Relaxed surfaces of Ca2K2Si2O7 (P63/mmc)

Miller indices refer to the conventional cell with roughly a = 5.8 Å, c = 14.0 Å. A slab's termination, or an adsorbate's site, needn't be the most stable one. Unless it was free, the lattice is the bulk crystal's, which may come from another functional.

A (0001) slab (8 Ca, 8 K, 28 O and 8 Si atoms), relaxed in r2SCAN+rVV10 with the first 29 atoms held:
52
Lattice="5.6574 0 0 -2.8287 4.8994 0 0 0 42.4524" pbc="T T F"
Si 0 3.266 13.299
Ca 0 0 14.905
O 0 3.266 14.905
Si 0 3.266 16.51
O 0 1.7 16.922
O -1.356 4.049 16.922
O 1.356 4.049 16.922
K 2.829 1.633 17.284
Ca 0 0 18.467
K 0 3.266 19.65
O 1.472 0.85 20.011
O 4.185 0.85 20.011
O 2.829 3.199 20.011
Si 2.829 1.633 20.423
Ca 0 0 22.029
O 2.829 1.633 22.029
Si 2.829 1.633 23.635
O 1.472 0.85 24.047
O 4.185 0.85 24.047
O 2.829 3.199 24.047
K 0 3.266 24.408
Ca 0 0 25.591
K 2.829 1.633 26.775
O 0 1.7 27.136
O -1.356 4.049 27.136
O 1.356 4.049 27.136
Si 0 3.266 27.548
Ca 0 0 29.154
O 0 3.266 29.154
O 2.829 1.633 7.567
Ca 0 0 8.301
Si 2.829 1.633 9.158
O 1.491 0.861 9.776
O 4.166 0.861 9.776
O 2.829 3.178 9.776
K 0 3.266 10.121
Ca 0 0 11.395
K 2.829 1.633 12.354
O 0 1.702 12.882
O -1.354 4.048 12.882
O 1.354 4.048 12.882
Si 0 3.266 30.769
O 0 1.689 31.142
O -1.366 4.055 31.142
O 1.366 4.055 31.142
K 2.829 1.633 31.201
Ca 0 0 32.72
O 1.483 0.856 34.216
O 4.175 0.856 34.216
O 2.829 3.188 34.216
Si 2.829 1.633 34.278
K 0 3.266 34.467
